Relaxed point defects in ScSnPd (F-43m)

Each is one defect in a periodic cell, named by the atoms that it adds and removes. Nearby atoms may have rearranged, and its site needn't be the most stable one. Unless it was free, the lattice is the bulk crystal's, which may come from another functional.

One Sn vacancy (Pd16Sc16Sn15), relaxed in LDA:
47
Lattice="-6.2606 6.2606 -6.2606 6.2606 6.2606 -6.2606 6.2606 -6.2606 -6.2606" pbc="T T T"
Pd 4.699 4.699 -17.205
Pd 7.822 4.684 -14.082
Pd 4.684 7.822 -14.082
Sc 0.039 0.039 -12.483
Sn 3.166 0.007 -12.514
Sc 3.13 3.13 -12.525
Sn 6.254 3.094 -12.514
Sn 0.007 3.166 -12.514
Sc 6.222 6.222 -12.483
Sn 3.094 6.254 -12.514
Pd 1.548 1.548 -10.973
Pd 7.838 1.561 -10.96
Pd 4.713 4.713 -10.973
Pd 1.561 7.838 -10.96
Sn 0.007 0.007 -9.355
Sc 3.13 -0.004 -9.391
Sn 6.254 0.007 -9.427
Sc 9.391 0 -9.391
Sc -0.004 3.13 -9.391
Sc 6.265 3.13 -9.391
Sn 0.007 6.254 -9.427
Sc 3.13 6.265 -9.391
Sn 6.254 6.254 -9.355
Sc 0 9.391 -9.391
Pd 4.699 -4.684 -7.822
Pd 7.822 -1.561 -7.838
Pd 4.713 1.548 -7.808
Pd -4.684 4.699 -7.822
Pd 1.548 4.713 -7.808
Pd -1.561 7.822 -7.838
Sc 3.13 -3.13 -6.261
Sn 3.094 0.007 -6.267
Sc 6.222 0.039 -6.299
Sc -3.13 3.13 -6.261
Sn 0.007 3.094 -6.267
Sc 3.13 3.13 -6.256
Sn 6.254 3.166 -6.267
Sc 0.039 6.222 -6.299
Sn 3.166 6.254 -6.267
Pd 4.684 -1.561 -4.699
Pd 1.561 1.561 -4.684
Pd -1.561 4.684 -4.699
Sn 3.13 -3.13 -3.13
Sc 3.13 0 -3.13
Sn -3.13 3.13 -3.13
Sc 0 3.13 -3.13
Sn 3.13 3.13 -3.13
